Relaxed surfaces of Sb2GeS4 (R3m)

Miller indices refer to the conventional cell with roughly a = 3.8 Å, c = 38.2 Å. A slab's termination, or an adsorbate's site, needn't be the most stable one. Unless it was free, the lattice is the bulk crystal's, which may come from another functional.

A (0001) slab (1 Ge, 4 S and 2 Sb atoms), relaxed in r2SCAN+rVV10 with the first 3 atoms held:
7
Lattice="3.8358 0 0 -1.9179 3.3219 0 0 0 24.2928" pbc="T T F"
S 1.918 1.107 10.555
Sb 0 0 12.047
S 0 2.215 13.844
S 0 0 7.133
Ge 0 2.215 8.281
Sb 1.918 1.107 15.693
S 0 0 17.137

A (11-20) slab (6 Ge, 24 S and 12 Sb atoms), relaxed in r2SCAN+rVV10 with the first 14 atoms held:
42
Lattice="6.6438 0 0 2.2146 12.8024 0 0 0 23.8695" pbc="T T F"
Sb 6.644 0.018 10.976
S 2.215 1.814 10.976
Sb 4.429 3.684 10.976
S 6.644 5.123 10.976
S 2.215 7.913 10.976
Ge 4.429 9.079 10.976
S 6.644 11.328 10.976
Sb 3.322 0.018 12.894
S 5.536 1.814 12.894
Sb 1.107 3.684 12.894
S 3.322 5.123 12.894
S 5.536 7.913 12.894
Ge 7.751 9.079 12.894
S 3.322 11.328 12.894
Sb 4.822 3.62 6.856
S 6.887 4.894 6.888
Sb 8.68 12.644 6.94
S 6.552 11.471 7.005
S 2.269 1.774 7.052
Ge 4.258 8.94 7.329
S 2.199 8.061 7.441
S 5.655 1.741 8.461
Sb 1.394 3.557 8.646
S 3.62 4.919 8.593
Sb 3.23 0.112 8.727
S 3.274 11.372 8.784
S 5.477 7.926 9.141
Ge 7.725 9.123 9.194
S 2.155 7.926 14.729
Ge 4.404 9.123 14.676
Sb 6.552 0.112 15.142
S 6.595 11.372 15.085
Sb 4.716 3.557 15.223
S 6.942 4.919 15.276
S 2.333 1.741 15.409
S 5.521 8.061 16.428
Ge 7.58 8.94 16.541
S 5.591 1.774 16.818
S 3.23 11.471 16.865
Sb 5.358 12.644 16.929
Sb 1.5 3.62 17.014
S 3.565 4.894 16.982

A (0001) slab (1 Ge, 4 S and 2 Sb atoms), relaxed in r2SCAN+rVV10 with the first 3 atoms held:
7
Lattice="3.8358 0 0 -1.9179 3.3219 0 0 0 24.833" pbc="T T F"
S 1.918 1.107 10.428
Sb 0 0 12.298
S 0 2.215 13.738
S 0 0 7.155
Sb 0 2.215 8.607
S 1.918 1.107 16.657
Ge 0 0 17.858

A (1 0 -1 10) slab (5 Ge, 20 S and 10 Sb atoms), relaxed in r2SCAN+rVV10 with the first 11 atoms held:
35
Lattice="3.8358 0 0 0 16.9266 0 0 0 25.93" pbc="T T F"
S 1.918 11.056 11.178
Ge 0 12.662 11.252
S 0 8.221 12.165
Sb 1.918 6.408 12.269
S 0 4.27 12.655
Sb 1.918 2.187 12.992
S 0 0.334 13.131
S 0 13.229 13.69
Ge 1.918 14.835 13.765
S 1.918 10.394 14.677
Sb 0 8.581 14.781
Sb 1.918 2.042 7.293
S 0 3.9 7.298
S 0 0.055 7.639
Sb 1.918 14.306 7.767
S 0 12.686 7.996
S 0 9.013 8.909
Ge 1.918 10.413 8.866
S 1.918 6.135 9.75
Sb 0 4.28 9.832
S 1.918 2.116 9.908
Sb 0 16.892 10.138
S 1.918 15.014 10.199
S 1.918 6.325 15.504
Sb 0 4.147 15.855
Ge 0 16.825 16.027
S 1.918 2.299 16.149
S 1.918 15.256 16.12
S 0 12.613 17.042
Sb 1.918 11.039 17.213
S 0 8.596 17.634
Sb 1.918 6.808 17.966
S 0 4.733 18.196
S 0 0.353 18.397
Ge 1.918 1.886 18.573
